Relaxed crystal structures

CaZnSiO4·H2O (Cc), relaxed in PBEsol:
{"group": "Cc", "cell": {"a": 5.082, "b": 15.834, "c": 5.402, "beta": 102.88}, "sites": [["Ca", "4a", 0, 0.0719, 0], ["Zn", "4a", 0.1509, 0.2499, 0.3608], ["H", "4a", 0.2958, 0.0828, 0.5734], ["H", "4a", 0.4726, 0.0113, 0.7513], ["Si", "4a", 0.1615, 0.3623, 0.8812], ["O", "4a", 0.2508, 0.4559, 0.8046], ["O", "4a", 0.281, 0.341, 0.1807], ["O", "4a", 0.2892, 0.0412, 0.7127], ["O", "4a", 0.2873, 0.2924, 0.7074], ["O", "4a", 0.33, 0.1428, 0.3172]]}
